Relaxed structures: Ba2SrRuO6

In Ba2SrRuO6, every O atom was replaced by S or Se. Each began in the structure of Ba2SrRuO6, and the atoms and the lattice relaxed within its symmetry.

Ba2SrRuO6 (R-3), spin-polarized, not the ground state, relaxed in HISS:
{"group": "R-3", "cell": {"a": 6.06, "c": 14.385}, "sites": [["Ba", "6c", 0, 0, 0.2549], ["O", "18f", 0.0475, 0.4716, 0.2431], ["Ru", "3b", 0, 0, 0.5], ["Sr", "3a", 0, 0, 0]]}

Ba2SrRuS6 (R-3), spin-polarized, not the ground state, unstable to distortion according to a learned potential, relaxed in r2SCAN (doubtful):
{"group": "R-3", "cell": {"a": 7.425, "c": 16.628}, "sites": [["Ba", "6c", 0, 0, 0.2587], ["Ru", "3b", 0, 0, 0.5], ["S", "18f", 0.0393, 0.4484, 0.2463], ["Sr", "3a", 0, 0, 0]]}

Ba2SrRuS6 (R-3), spin-polarized, not the ground state, unstable to distortion according to a learned potential, relaxed in HSE06 (doubtful):
{"group": "R-3", "cell": {"a": 7.409, "c": 16.656}, "sites": [["Ba", "6c", 0, 0, 0.2611], ["Ru", "3b", 0, 0, 0.5], ["S", "18f", 0.042, 0.4516, 0.2465], ["Sr", "3a", 0, 0, 0]]}

Ba2SrRuSe6 (R-3), spin-polarized, unstable to distortion according to a learned potential, relaxed in r2SCAN (doubtful):
{"group": "R-3", "cell": {"a": 7.849, "c": 16.732}, "sites": [["Ba", "6c", 0, 0, 0.2582], ["Ru", "3b", 0, 0, 0.5], ["Se", "18f", 0.0395, 0.4386, 0.2485], ["Sr", "3a", 0, 0, 0]]}

Ba2SrRuSe6 (R-3), spin-polarized, unstable to distortion according to a learned potential, relaxed in HISS (doubtful):
{"group": "R-3", "cell": {"a": 7.805, "c": 16.793}, "sites": [["Ba", "6c", 0, 0, 0.2592], ["Ru", "3b", 0, 0, 0.5], ["Se", "18f", 0.0413, 0.4399, 0.2482], ["Sr", "3a", 0, 0, 0]]}

Ba2SrRuSe6 (R-3), spin-polarized, unstable to distortion according to a learned potential, relaxed in HSE06 (doubtful):
{"group": "R-3", "cell": {"a": 7.83, "c": 16.747}, "sites": [["Ba", "6c", 0, 0, 0.2598], ["Ru", "3b", 0, 0, 0.5], ["Se", "18f", 0.0415, 0.44, 0.2485], ["Sr", "3a", 0, 0, 0]]}
